Relaxed surfaces of Ca3Mn2O7 (Cmc21)

Miller indices refer to the conventional cell with roughly a = 19.3 Å, b = 5.2 Å, c = 5.2 Å. A slab's termination, or an adsorbate's site, needn't be the most stable one. Unless it was free, the lattice is the bulk crystal's, which may come from another functional.

A (100) slab (12 Ca, 8 Mn and 28 O atoms), relaxed in r2SCAN:
48
Lattice="5.2337 0 0 0 5.2278 0 0 0 32.2358" pbc="T T F"
O 4.133 0.153 7.507
O 1.101 2.766 7.508
Ca 1.244 0.344 7.71
Ca 3.99 2.958 7.709
O 2.836 1.718 9.203
O 2.398 4.332 9.203
Mn 3.919 0.2 9.373
Mn 1.315 2.814 9.373
O 0.224 1.276 9.584
O 5.011 3.89 9.584
Ca 1.299 0.04 11.302
O 3.649 0.237 11.285
Ca 3.935 2.654 11.302
O 1.585 2.851 11.285
O 0.193 1.309 12.972
O 5.041 3.923 12.972
Mn 3.92 0.197 13.178
Mn 1.314 2.811 13.178
O 2.806 1.69 13.354
O 2.427 4.304 13.354
Ca 1.275 0.317 14.891
Ca 3.958 2.93 14.891
O 4.128 0.172 15.064
O 1.106 2.786 15.064
O 1.511 0.172 17.171
O 3.723 2.786 17.171
Ca 3.892 0.317 17.344
Ca 1.341 2.93 17.344
O 0.189 1.69 18.881
O 5.044 4.304 18.881
Mn 1.303 0.197 19.058
Mn 3.931 2.811 19.058
O 2.81 1.309 19.264
O 2.424 3.923 19.264
Ca 3.915 0.04 20.934
Ca 1.318 2.654 20.934
O 1.032 0.237 20.951
O 4.202 2.851 20.951
O 2.84 1.276 22.652
O 2.393 3.89 22.652
Mn 1.302 0.2 22.863
Mn 3.931 2.814 22.863
O 0.219 1.718 23.033
O 5.014 4.332 23.033
Ca 3.861 0.344 24.527
Ca 1.372 2.957 24.526
O 1.516 0.152 24.728
O 3.717 2.767 24.728

A (001) slab (12 Ca, 8 Mn and 28 O atoms), relaxed in r2SCAN with the first 20 atoms held:
48
Lattice="5.2337 0 0 -2.6169 9.6614 0 0 0 25.0917" pbc="T T F"
Ca 1.295 0 11.091
Mn 3.92 1.894 11.244
O 4.129 3.777 11.219
O 1.512 5.884 11.219
Mn 1.303 7.768 11.244
O 3.643 0 11.283
Ca 1.275 3.603 11.364
Ca -1.342 6.058 11.364
O 0.194 1.684 12.354
O 2.811 7.977 12.354
O 2.807 2.07 12.738
O 0.191 7.591 12.738
Ca 3.939 0 13.705
O 1.105 3.777 13.833
O -1.512 5.884 13.833
O 1.59 0 13.897
Mn 1.314 1.894 13.858
Mn -1.303 7.768 13.858
Ca 3.959 3.603 13.978
Ca 1.342 6.058 13.978
O 2.876 1.98 7.645
O 0.259 7.681 7.645
Ca 3.841 0 8.545
O 1.366 0 8.579
Mn 1.491 1.926 8.681
O 1.16 3.741 8.711
O -1.456 5.92 8.711
Mn -1.126 7.736 8.681
Ca 3.987 3.647 8.76
Ca 1.37 6.015 8.76
O -0.271 1.719 9.705
O 2.346 7.943 9.705
O 2.345 1.97 10.232
O -0.272 7.692 10.232
O -0.26 1.667 14.896
O 2.357 7.995 14.896
O 2.363 2.017 15.405
O -0.254 7.644 15.405
Ca 1.331 0 16.351
Mn 4.109 1.839 16.44
O 4.058 3.738 16.392
O 1.441 5.924 16.392
Mn 1.492 7.822 16.44
Ca 1.236 3.645 16.481
Ca -1.38 6.016 16.481
O 3.661 0 16.618
O 0.259 1.812 17.47
O 2.876 7.85 17.47

A (010) slab (24 Ca, 16 Mn and 56 O atoms), relaxed in r2SCAN:
96
Lattice="5.2278 0 0 0 19.3227 0 0 0 25.1063" pbc="T T F"
O 1.769 1.923 7.638
O 1.247 7.74 7.638
O 1.247 11.583 7.638
O 1.769 17.4 7.638
O 0.02 0 8.345
O 2.998 9.661 8.345
Ca 2.774 0 8.544
Ca 0.241 9.661 8.548
Mn 0.373 1.847 8.658
Ca 2.838 3.643 8.709
Ca 0.179 6.019 8.708
Mn 2.644 7.815 8.657
Mn 2.644 11.508 8.657
Ca 0.179 13.304 8.708
Ca 2.838 15.679 8.709
Mn 0.373 17.476 8.658
O 0.153 3.707 8.757
O 2.863 5.954 8.756
O 2.863 13.369 8.756
O 0.153 15.616 8.757
O 3.844 1.758 9.71
O 4.4 7.901 9.711
O 4.4 11.422 9.711
O 3.844 17.564 9.71
O 1.219 1.666 10.212
O 1.798 7.995 10.211
O 1.798 11.328 10.211
O 1.219 17.656 10.211
O 2.735 3.782 11.084
O 0.282 5.879 11.084
O 0.282 13.444 11.084
O 2.735 15.541 11.084
Mn 2.814 1.889 11.237
Ca 0.245 3.589 11.198
Ca 2.774 6.073 11.197
Mn 0.203 7.772 11.237
Mn 0.203 11.55 11.237
Ca 2.774 13.25 11.197
Ca 0.245 15.734 11.198
Mn 2.815 17.434 11.237
Ca 5.209 0 11.273
Ca 3.034 9.661 11.275
O 2.835 0 11.493
O 0.182 9.661 11.49
O 4.278 2.037 12.343
O 3.968 7.625 12.343
O 3.968 11.697 12.344
O 4.278 17.286 12.343
O 1.664 2.037 12.763
O 1.354 7.625 12.763
O 1.354 11.697 12.763
O 1.664 17.286 12.763
O 0.222 0 13.614
O 2.796 9.661 13.616
Ca 2.595 0 13.833
Ca 0.42 9.661 13.832
Mn 0.201 1.888 13.869
Ca 2.859 3.589 13.908
Ca 0.16 6.073 13.909
Mn 2.817 7.772 13.869
Mn 2.817 11.55 13.869
Ca 0.16 13.249 13.91
Ca 2.859 15.734 13.908
Mn 0.201 17.434 13.869
O 0.121 3.782 14.022
O 2.896 5.879 14.022
O 2.896 13.444 14.022
O 0.121 15.54 14.022
O 3.833 1.666 14.895
O 4.412 7.995 14.895
O 4.412 11.328 14.896
O 3.833 17.656 14.895
O 1.231 1.759 15.396
O 1.786 7.901 15.396
O 1.786 11.422 15.396
O 1.23 17.564 15.396
O 2.767 3.707 16.349
O 2.767 15.616 16.349
Mn 2.987 1.847 16.448
Ca 0.225 3.643 16.398
O 0.249 5.954 16.35
Ca 2.793 6.019 16.399
Mn 0.03 7.815 16.449
Mn 0.03 11.508 16.449
Ca 2.793 13.304 16.399
O 0.249 13.369 16.35
Ca 0.225 15.679 16.398
Mn 2.987 17.475 16.448
Ca 0.161 0 16.563
Ca 2.855 9.661 16.558
O 2.634 0 16.761
O 0.384 9.661 16.761
O 4.383 1.923 17.468
O 3.861 7.74 17.468
O 3.861 11.583 17.468
O 4.383 17.4 17.468

A (110) slab (18 Ca, 12 Mn and 42 O atoms), relaxed in r2SCAN:
72
Lattice="5.2278 0 0 0 10.0095 0 0 0 30.8895" pbc="T T F"
O 1.842 6.19 7.65
O 0.12 4.259 8.22
Ca 2.957 4.349 8.194
Mn 0.421 5.981 8.647
O 1.805 9.868 8.707
O 0.033 7.865 8.759
Ca 2.832 7.785 8.995
O 3.881 5.815 9.744
Mn 0.408 9.459 9.663
Ca 2.905 1.109 10.229
O 1.261 5.713 10.196
O 0.151 1.193 10.312
O 2.75 3.409 10.27
Ca 0.289 3.508 10.475
O 3.896 9.013 10.678
Mn 2.825 5.158 11.125
O 1.268 8.796 11.074
Ca 5.217 6.942 11.689
O 2.869 6.842 11.998
O 4.288 4.572 12.12
Mn 2.825 8.751 12.162
O 2.733 0.632 12.481
O 1.662 4.512 12.504
Ca 0.289 0.421 12.585
Ca 2.899 2.78 13.308
O 4.283 8.656 13.295
O 0.145 2.534 13.424
Mn 0.19 4.398 13.639
O 1.667 8.511 13.654
O 0.201 6.305 13.912
Ca 2.619 6.242 14.243
Mn 0.19 8.074 14.683
O 3.901 4.337 14.804
Ca 2.908 9.715 15.145
O 1.297 4.224 15.16
O 0.168 9.839 15.36
O 2.782 1.97 15.529
Ca 0.294 2.094 15.745
O 3.91 7.586 15.729
O 1.287 7.472 16.085
Mn 2.804 3.735 16.207
Ca 0.005 5.567 16.647
O 2.815 5.504 16.977
O 4.281 3.298 17.236
Mn 2.804 7.412 17.25
O 2.759 9.275 17.466
O 1.669 3.153 17.594
Ca 0.285 9.029 17.581
Ca 2.903 1.379 18.305
O 0.119 1.168 18.409
O 4.276 7.298 18.386
Mn 0.211 3.058 18.728
O 1.674 7.237 18.769
O 0.255 4.968 18.892
Ca 2.603 4.867 19.2
O 3.882 3.013 19.815
Mn 0.211 6.651 19.764
O 1.282 2.797 20.212
Ca 2.903 8.301 20.414
O 2.765 0.606 20.578
O 0.136 8.4 20.62
Ca 0.292 0.69 20.661
O 3.875 6.096 20.694
O 1.267 5.995 21.146
Mn 3.022 2.35 21.227
Ca 0.219 4.024 21.895
O 2.647 3.944 22.131
O 4.419 1.942 22.183
Mn 3.035 5.828 22.242
Ca 0.343 7.46 22.696
O 2.734 7.551 22.669
O 4.455 5.619 23.239

A (111) slab (18 Ca, 12 Mn and 42 O atoms), relaxed in r2SCAN with the first 27 atoms held:
72
Lattice="7.3974 0 0 1.8514 9.8368 0 0 0 25.7463" pbc="T T F"
O 6.83 7.931 10.929
O 8.449 5.815 10.971
O 4.752 9.605 11.143
O 2.732 7.856 11.32
Mn 2.901 9.757 11.457
Mn 6.606 9.759 11.45
O 1.179 1.802 11.649
O 6.598 0.044 11.749
O 4.59 1.748 11.932
Ca 1.114 3.991 12.343
Ca 4.86 4 12.297
O 3.169 5.518 12.523
O 6.324 5.897 12.596
Ca 4.653 7.573 12.799
Ca 8.333 7.569 12.817
O 6.324 9.205 13.229
O 3.169 9.584 13.301
Ca 3.008 1.241 13.652
Ca 6.66 1.232 13.698
O 6.725 3.523 13.862
O 2.738 3.469 14.145
O 8.446 5.601 14.142
Mn 2.904 5.344 14.371
Mn 6.595 5.342 14.378
O 4.746 5.12 14.604
O 3.127 7.235 14.562
O 8.446 8.909 14.775
O 6.703 0.652 7.525
O 6.571 8.785 7.552
Mn 4.79 0.659 7.925
O 2.82 0.598 7.968
Mn 0.995 0.89 8.058
O 4.803 2.513 8.395
O 1.028 2.509 8.659
Ca 4.828 4.676 8.803
Ca 1.133 4.731 8.893
O 6.768 6.179 8.875
O 2.695 6.502 8.889
Ca 8.267 8.153 9.029
Ca 4.883 8.269 9.145
O 2.623 9.754 9.517
O 5.044 0.334 9.659
Ca 3.034 1.982 9.986
Ca 6.579 1.976 10.073
O 3.049 4.245 10.254
O 6.443 4.172 10.533
O 4.753 6.336 10.514
Mn 6.603 6.05 10.703
Mn 2.908 6.096 10.683
O 6.441 7.146 15.017
Mn 2.898 8.999 15.117
Mn 6.596 9.048 15.123
O 4.883 1.104 15.272
O 4.751 9.152 15.302
O 0.928 1.028 15.542
Ca 1.02 3.243 15.848
Ca 4.875 3.247 15.953
O 6.887 4.868 16.16
O 2.61 5.327 16.324
Ca 4.721 6.821 16.552
Ca 8.194 6.958 16.651
O 2.77 8.616 16.943
O 6.718 8.96 16.963
Ca 2.859 0.455 17.128
Ca 6.625 0.574 17.052
O 2.913 2.719 17.235
O 6.574 2.735 17.485
Mn 2.827 4.367 17.798
Mn 6.618 4.633 17.908
O 4.637 4.711 17.882
O 6.566 6.341 18.212
O 1.126 4.565 18.311

A (221) slab (30 Ca, 20 Mn and 70 O atoms, net moment 2 μB), relaxed in r2SCAN with the first 45 atoms held:
120
Lattice="10.0095 0 0 -1.3683 11.612 0 0 0 26.3712" pbc="T T F"
O 1.198 4.206 11.048
O 5.596 3.108 11.385
Ca 3.462 4.235 11.442
O 6.857 7.204 11.391
O 4.541 8.523 11.458
O 2.548 10.251 11.544
Mn 8.757 7.338 11.58
O 0.62 7.487 11.83
Mn 4.42 10.355 11.816
O 6.32 10.42 12.038
Ca 1.075 1.63 12.059
O 5.698 0.591 12.184
O 8.848 3.491 12.178
Ca 6.934 4.899 12.188
O 3.338 1.921 12.326
O 4.641 6.009 12.263
O 8.537 8.994 12.432
Ca 2.76 7.716 12.636
Mn 8.076 10.786 12.708
O 8.949 0.974 12.977
Mn 5.102 2.2 12.962
Ca 0.408 5.055 13.138
O 8.637 6.48 13.238
Ca 6.243 8.362 13.349
O -0.17 11.111 13.322
O 6.857 2.497 13.665
O 4.541 3.816 13.732
O 4.228 10.013 13.659
Ca 2.093 11.14 13.716
O 2.548 5.544 13.818
Mn 8.757 2.631 13.854
O 0.62 2.78 14.105
Mn 4.42 5.648 14.091
O 6.32 5.713 14.313
Ca -0.294 8.535 14.333
Ca 6.934 0.192 14.463
O 4.641 1.302 14.538
O 4.33 7.496 14.458
O 7.48 10.396 14.452
O 1.97 8.825 14.601
O 8.537 4.287 14.706
Ca 2.76 3.008 14.911
Mn 8.076 6.079 14.982
Mn 3.733 9.105 15.237
O 7.581 7.879 15.251
O -0.647 7.094 7.649
O 0.551 1.35 7.667
O 5.372 10.068 7.676
Ca 1.029 11.272 7.704
O 6.295 4.2 7.794
Ca 8.377 2.54 7.96
O 3.153 11.335 8.136
Ca 4.499 5.567 8.206
O -0.996 10.363 8.313
Mn -0.423 8.607 8.357
Mn 4.927 11.52 8.424
O -0.05 4.335 8.696
O 1.252 8.973 8.734
Ca 7.688 5.894 8.82
O 8.255 0.411 8.868
Ca 1.718 2.865 8.897
O 6.047 1.737 9.014
O 5.586 7.618 9.011
Ca 3.615 9.01 9.076
Mn 0.097 0.431 9.193
O 3.919 3.501 9.185
Mn 5.828 3.473 9.449
O 2 0.574 9.712
O 7.713 3.551 9.844
Ca 1.025 6.338 9.759
Ca 6.863 9.642 9.762
O 3.308 6.615 9.911
O 8.817 8.254 9.919
O 5.748 5.292 10.03
O 4.769 10.779 10.046
O -0.142 2.088 10.135
Ca 4.212 0.89 10.322
Mn 9.458 3.895 10.421
O 8.982 5.713 10.707
Mn 5.139 6.92 10.654
O 8.522 11.166 10.906
Ca 0.397 9.882 10.967
Ca 7.62 1.412 11.061
Ca 0.385 0.337 15.394
O 8.504 1.622 15.425
Ca 6.127 3.56 15.6
O -0.176 6.386 15.671
O 4.248 5.322 15.9
Ca 2.114 6.369 15.913
O 5.464 9.418 15.915
O 2.512 0.788 16.017
O 3.191 10.662 16.038
Mn 7.392 9.521 16.245
O -0.756 9.639 16.39
Mn 4.422 0.91 16.501
Ca 5.588 7.12 16.607
O 7.384 5.712 16.71
O 6.305 0.92 16.792
Ca -0.264 4.025 16.782
O 3.373 8.074 16.844
O 4.194 2.727 16.894
O 2.005 4.108 17.018
Mn 8.192 1.368 17.133
Ca 1.313 10.168 17.142
O 7.108 11.197 17.179
O -0.088 1.781 17.549
O 7.613 3.147 17.491
Mn 3.8 4.464 17.617
Ca 9.017 7.422 17.698
O 7.083 8.605 17.749
Ca 4.876 10.462 17.849
Ca 2.141 1.91 17.967
O 3.896 0.324 18.135
Mn 7.288 4.719 18.184
O 5.484 4.781 18.34
O 1.188 8.135 18.316
O 3.14 6.099 18.506
Mn 2.831 7.755 18.495
O 8.82 5.296 18.738
O 3.745 8.831 19.314

A (311) slab (24 Ca, 16 Mn and 56 O atoms), relaxed in r2SCAN with the first 40 atoms held:
96
Lattice="7.3974 0 0 -1.843 11.141 0 0 0 28.9176" pbc="T T F"
Ca 1.165 1.93 11.797
Ca 4.817 1.907 11.838
O -0.962 5.893 12.131
Ca 1.122 9.998 12.219
Ca 4.868 10.021 12.178
O -0.526 3.292 12.505
O 1.057 7.605 12.533
O 2.629 3.626 12.698
Mn -0.794 7.647 12.88
Mn 2.912 7.65 12.874
O 3.031 0.969 13.121
O 4.755 7.668 13.197
O 6.441 0.826 13.37
Ca 0.958 5.144 13.436
Ca 4.638 5.134 13.453
O -0.664 9.362 13.675
O 2.746 9.219 13.925
O 4.752 2.842 14.063
Mn 2.901 2.52 14.202
Mn 6.606 2.524 14.196
O 1.052 2.236 14.342
O 2.629 6.547 14.375
O -0.526 6.882 14.567
Ca 1.114 0.065 15.045
Ca 4.86 0.088 15.004
O -0.568 4.25 14.993
O 2.732 4.052 15.338
Ca 1.165 8.179 15.386
Ca 4.817 8.156 15.426
O 3.169 1.45 15.713
O 4.752 5.763 15.741
O 6.324 1.784 15.905
Mn -0.791 5.808 16.082
Mn 2.901 5.805 16.088
O 4.882 10.269 16.328
O 1.052 5.826 16.404
Ca 4.653 3.302 16.644
O 0.895 10.125 16.578
Ca 0.935 3.293 16.66
O 3.031 7.52 16.882
O 4.754 1.722 7.903
O -0.716 10.975 8.39
Ca 4.859 3.694 8.725
Ca 1.115 3.971 8.836
Ca 6.449 0.753 8.881
Ca 3.138 0.741 8.979
O 2.843 7.817 9.018
O 3.078 5.072 9.246
O -0.873 5.412 9.372
O 4.77 9.522 9.384
O 1.04 9.49 9.748
Mn -0.803 9.819 9.714
Mn 2.954 9.36 9.77
O 6.859 2.824 9.896
O 2.664 2.685 10.135
Ca 4.683 6.88 10.124
Ca 1.008 7.038 10.28
O 4.84 0.083 10.455
Mn 2.931 4.388 10.943
O 1.08 4.769 10.923
Mn 6.63 4.413 10.969
O -0.821 11.012 11.013
O 4.777 4.082 11.053
O -1.019 8.323 11.085
O 3.11 8.814 11.441
O 3.179 6.133 11.736
O -0.966 7.333 17.128
O 1.047 0.998 17.249
Mn 2.906 0.658 17.364
Mn 6.594 0.736 17.415
O 6.36 4.589 17.499
O 4.739 0.404 17.578
O 3.118 5.125 17.89
O 3.086 2.445 18.022
Ca -0.83 9.333 18.15
Ca 3.068 9.335 18.216
O 6.439 2.192 18.626
Ca 1.095 6.305 18.627
Ca 4.874 6.424 18.733
O 5.052 10.812 18.9
O 1.056 3.88 19.149
O 2.62 0.041 19.162
Mn 6.55 4.073 19.192
Mn 2.934 3.652 19.289
O 1.107 8.497 19.263
O 4.716 8.457 19.573
O 4.751 3.961 19.653
O -0.689 5.659 19.861
Ca 0.893 1.433 20
Ca 4.736 1.387 20.049
Mn 1.003 9.861 20.322
Mn 4.778 10.114 20.519
O 2.806 10.171 20.543
O 2.804 2.573 20.635
O -0.708 9.951 20.851
O 6.579 0.572 21.272

A (511) slab (24 Ca, 16 Mn and 56 O atoms), relaxed in r2SCAN with the first 38 atoms held:
96
Lattice="7.3974 0 0 1.8599 13.3732 0 0 0 25.6209" pbc="T T F"
O 4.76 7.652 11.116
Ca 0.944 5.033 11.416
Ca 4.661 5.046 11.402
Ca 4.825 10.051 11.385
Ca 8.571 10.083 11.351
Mn 2.912 2.321 11.511
Mn 6.603 2.316 11.516
O 1.057 2.661 11.459
Mn 2.909 7.609 11.463
Mn 6.615 7.614 11.458
O 4.755 2.006 11.585
Ca 3.025 13.135 11.712
Ca 6.677 13.103 11.746
O 1.06 7.555 11.775
O 3.039 9.084 12.646
O 6.872 0.914 12.726
O 3.135 3.805 12.699
O 6.332 6.183 12.65
O 4.891 11.885 12.767
O 3.177 6.462 12.917
O 6.449 8.885 12.854
O 2.629 1.192 12.993
O 6.435 3.53 12.987
O 8.301 11.686 12.975
O 1.057 5.095 13.788
Ca 4.868 7.526 14.023
O 4.752 0.103 14.131
Ca 0.958 2.489 14.074
Ca 4.638 2.476 14.088
Mn 2.912 5.057 14.13
Mn 6.603 5.052 14.135
Ca 1.122 7.493 14.057
Mn 4.76 13.132 14.189
Mn 8.466 13.137 14.183
O 2.912 12.822 14.257
O 4.755 4.997 14.447
Ca 2.974 10.546 14.418
Ca 6.719 10.578 14.384
O 2.844 6.525 7.832
O 6.572 8.59 7.778
O 4.687 0.369 7.886
O 6.618 3.31 7.927
O 2.966 11.873 7.903
O 8.471 10.218 8.535
Ca 8.272 12.663 8.565
O 4.807 5.153 8.726
Ca 4.739 7.581 8.734
Ca 8.425 7.595 8.693
Ca 4.966 12.611 8.738
O 1.107 4.755 8.786
Mn 6.646 9.97 8.846
O 4.742 10.098 8.844
Mn 6.589 4.732 8.897
Mn 2.909 5.154 8.888
Mn 2.9 10.451 8.906
Ca 4.892 2.207 8.957
Ca 1.089 2.424 9.128
O 3.119 3.413 9.925
O 6.819 6.45 9.947
O 2.681 8.68 9.939
O 6.694 11.606 9.973
O 6.781 1.102 10.092
O 2.69 0.866 10.33
O 6.412 3.866 10.449
O 2.777 6.004 10.437
O 6.821 9.085 10.358
O 2.902 11.315 10.452
O 6.775 1.346 15.218
O 2.633 3.536 15.224
O 6.796 6.538 15.299
O 8.513 9.381 15.258
O 4.967 11.646 15.296
O 2.705 6.312 15.538
O 2.749 0.899 15.734
O 6.792 3.949 15.701
O 4.718 9.116 15.714
O 8.261 12.043 15.713
Ca 1.165 4.943 16.597
Mn 6.615 2.21 16.741
O 4.731 2.442 16.678
Mn 2.848 2.61 16.74
Ca 4.748 5.019 16.794
Mn 8.471 10.279 16.797
Mn 4.797 10.797 16.839
Ca 6.53 13.255 16.793
O 2.888 10.673 16.912
Ca 2.839 13.178 16.852
Ca 6.461 8.088 17.013
O 1.032 2.415 17.124
Ca 3.177 8.045 17.092
O 6.616 10.474 17.068
O 2.914 4.029 17.742
O 6.503 0.838 17.785
O 4.869 6.919 17.789
O 8.534 8.853 17.796
O 4.757 12.199 17.849

A (021) slab (30 Ca, 20 Mn and 70 O atoms), relaxed in r2SCAN with the first 44 atoms held:
120
Lattice="11.2924 0 0 -5.2393 10.0035 0 0 0 26.8574" pbc="T T F"
Ca 4.444 0.384 11.238
Ca -1.721 4.115 11.238
Mn 6.07 6.374 11.209
Mn 2.83 8.334 11.209
O 7.742 5.498 11.385
O 1.278 9.409 11.385
O 6.847 8.061 11.537
O 3.965 9.805 11.537
O 3.973 2.568 11.712
O 0.431 4.711 11.712
O 8.24 2.251 12.19
O -1.829 8.344 12.19
Ca 3.315 5.478 12.327
Mn 9.888 1.337 12.388
Mn -3.403 9.38 12.388
Ca 6.276 3.412 12.467
Ca 0.111 7.143 12.467
O 0.262 0.433 12.653
O 5.727 6.21 13.054
O 2.845 7.954 13.054
O 2.851 0.714 13.223
O -0.69 2.857 13.223
O 1.948 3.219 13.319
Mn 3.65 2.374 13.549
Mn 0.41 4.335 13.549
Ca 5.125 8.47 13.473
Ca 7.151 0.116 13.578
Ca -3.215 6.388 13.578
O 5.321 1.498 13.725
O -1.142 5.409 13.725
O 4.426 4.062 13.877
O 1.544 5.806 13.877
O 9.304 0.711 14.052
O -3.686 8.572 14.052
O 7.043 4.344 14.53
O 0.58 8.255 14.53
Ca 0.895 1.479 14.667
Mn 5.469 5.38 14.728
Mn 2.229 7.341 14.728
Ca 8.983 3.143 14.807
Ca -1.383 9.416 14.807
O 3.895 6.437 14.993
O 3.306 2.211 15.394
O 0.424 3.955 15.394
O 4.993 8.197 7.548
O 7.017 0.062 7.716
O -3.227 6.256 7.679
Mn 3.483 9.394 7.791
Mn 6.705 7.447 7.851
Ca 5.203 1.446 7.963
Ca -1.115 5.288 7.97
O 4.799 4.045 8.328
O 1.36 6.142 8.332
O 9.542 0.897 8.489
O -3.682 8.823 8.531
O 0.778 1.276 8.666
Ca 3.752 6.234 8.907
Mn 2.385 0.461 8.983
Mn -0.714 2.329 8.974
O 9.042 3.457 8.977
Ca 6.949 4.446 9.039
Ca 0.74 8.234 9.05
O -1.161 9.596 8.976
O 3.28 2.037 9.078
O 0.287 3.865 9.091
O 6.174 6.584 9.344
O 2.984 8.526 9.376
O 5.91 2.3 9.901
Mn 4.301 3.396 9.946
Mn 1.012 5.388 9.949
O -0.7 6.312 9.906
Ca 5.701 9.472 9.967
Ca 7.84 1.159 10.104
Ca -2.585 7.49 10.136
O 2.744 4.524 10.204
O 2.1 0.279 10.717
O -0.733 1.985 10.71
O 5.299 4.709 10.864
O 1.724 6.862 10.887
O 4.363 7.186 11.04
Ca 1.567 2.611 11.113
O 6.46 6.649 15.644
O 2.915 8.807 15.624
Ca 2.636 4.411 15.773
O 5.575 9.19 15.787
Ca 5.666 2.318 15.93
Mn 9.259 0.304 15.971
Ca -0.553 6.084 15.988
Mn -4.027 8.329 15.99
O 7.704 1.371 16.053
O -2.356 7.463 16.077
O 2.033 0.031 16.242
O -0.921 1.799 16.226
O 4.95 4.506 16.318
O 1.675 6.507 16.305
O 4.601 0.316 16.933
O -1.897 4.202 16.921
O 1.501 2.473 17.149
Mn 3.04 1.36 17.177
Mn -0.211 3.348 17.174
Ca 4.497 7.459 17.214
Ca 7.53 5.563 17.323
Ca 1.451 9.234 17.309
O 7.032 8.069 17.77
O 3.91 10.001 17.753
Ca 0.255 0.446 17.935
O 6.558 3.493 17.955
Mn 4.926 4.288 18.015
Mn 1.563 6.382 18.047
O 0.067 7.462 18.042
Ca 8.548 2.31 18.055
O 0.476 4.833 18.061
O 3.029 5.057 18.126
Ca -1.884 8.64 18.075
O 4.05 2.736 18.241
O 2.606 7.635 18.573
O 2.496 0.682 18.75
O 5.49 5.713 18.7
O -0.55 2.526 18.755
Ca 1.939 3.308 19.114

A (112) slab (30 Ca, 20 Mn and 70 O atoms, net moment 2 μB), relaxed in r2SCAN with the first 44 atoms held:
120
Lattice="10.0095 0 0 -2.7366 11.3757 0 0 0 26.8835" pbc="T T F"
O -1.473 11.083 11.297
O 5.698 6.613 11.495
O 6.857 9.027 11.537
Mn -1.252 9.247 11.608
O 6.965 1.259 11.667
O 0.62 9.517 11.719
Ca 1.776 3.868 11.902
O -1.06 7.396 11.899
O 0.207 2.041 12.072
O 3.916 4.668 12.153
Ca 2.76 10.183 12.227
Mn 5.789 4.914 12.309
O 7.689 5.099 12.448
Ca 6.243 11.128 12.409
Mn -0.565 5.794 12.764
O 4.641 8.594 12.952
Ca 2.443 0.481 13.093
O 4.707 0.874 13.133
O 5.909 3.233 13.121
O 1.198 6.422 13.061
Ca 3.462 6.682 13.358
O -1.373 9.555 13.449
Mn 6.47 1.479 13.474
O -0.104 4.194 13.618
Ca 6.934 7.66 13.558
O 4.33 11.1 13.816
O 8.225 2.138 13.859
Mn 0.116 2.358 13.929
O 1.989 2.628 14.041
O 5.596 5.746 13.989
O 0.308 0.507 14.221
Ca 0.408 8.355 14.224
O -1.162 6.528 14.393
Ca 4.128 3.294 14.548
O 2.548 9.154 14.475
Mn 4.42 9.401 14.63
Ca 7.611 4.239 14.73
O 6.32 9.586 14.769
Mn -1.934 10.28 15.085
O 6.009 1.705 15.273
Ca 1.075 4.967 15.414
O 4.541 7.72 15.442
O -0.17 10.908 15.382
O 3.338 5.36 15.454
O 4.84 7.884 6.874
O 7.658 8.003 7.477
Ca 5.782 1.136 7.724
Mn 6.077 7.376 7.79
Mn -0.484 8.161 8.22
O 4.799 3.095 8.334
O 5.979 5.748 8.285
O 4.687 10.983 8.252
O 1.122 8.944 8.427
Ca 2.501 2.816 8.606
O 1.44 0.59 8.748
Ca 3.467 9.115 8.744
Mn 6.536 3.838 8.762
O -0.116 6.507 8.804
Ca 6.967 10.257 8.894
O 7.133 2.097 9.116
O 8.244 4.484 9.08
Mn 0.152 4.698 9.211
O 5.723 8.214 9.29
O 2.048 4.9 9.423
O 0.372 2.875 9.527
O 5.294 0.163 9.711
O -1.231 9.012 9.751
Ca 0.384 10.785 9.752
Mn 7.239 0.4 9.922
Ca 4.145 5.574 9.931
O 9.073 0.56 10.2
Mn 0.834 1.294 10.35
Ca 7.719 6.384 10.258
O 5.975 4.186 10.627
O 2.628 1.903 10.723
Ca 1.093 7.252 10.716
O 3.39 7.71 10.697
O 4.518 10.078 10.753
Ca 4.904 2.193 11.046
Ca 8.361 3.116 11.139
O -0.049 5.115 11.165
Mn 5.138 8.36 11.167
Ca 8.227 0.844 15.8
O -0.031 2.63 15.819
Mn 5.083 5.941 15.828
Ca 2.107 11.203 15.764
O -1.468 8.712 15.993
O 5.698 4.224 16.12
O 6.859 6.635 16.197
Mn -1.299 6.871 16.314
Ca 1.849 1.522 16.383
O 4.305 10.269 16.406
O 0.626 7.103 16.538
O 3.886 2.312 16.639
O -1.052 4.984 16.63
O -2.653 11.073 16.7
Ca 2.856 7.683 16.86
Mn 5.716 2.48 16.974
O 7.657 2.72 17.079
Ca 6.201 8.674 17.117
Mn -0.647 3.342 17.502
O 4.63 6.133 17.598
O 5.907 0.841 17.676
O 1.19 3.998 17.73
O 1.977 9.735 17.736
Ca -0.229 9.326 17.751
Ca 3.541 4.161 17.857
Ca 6.849 5.137 18.04
O -1.485 7.233 18.136
Mn 3.617 10.25 18.195
Mn 0.323 0.029 18.408
O 1.978 0.147 18.436
O 4.214 8.694 18.395
O 9.525 1.552 18.526
O 5.538 3.316 18.632
Ca 0.083 5.751 18.649
O 8.719 4.053 19.065
O 7.064 10.011 19.061
Ca 7.254 1.896 19.247
O 4.068 11.006 19.582
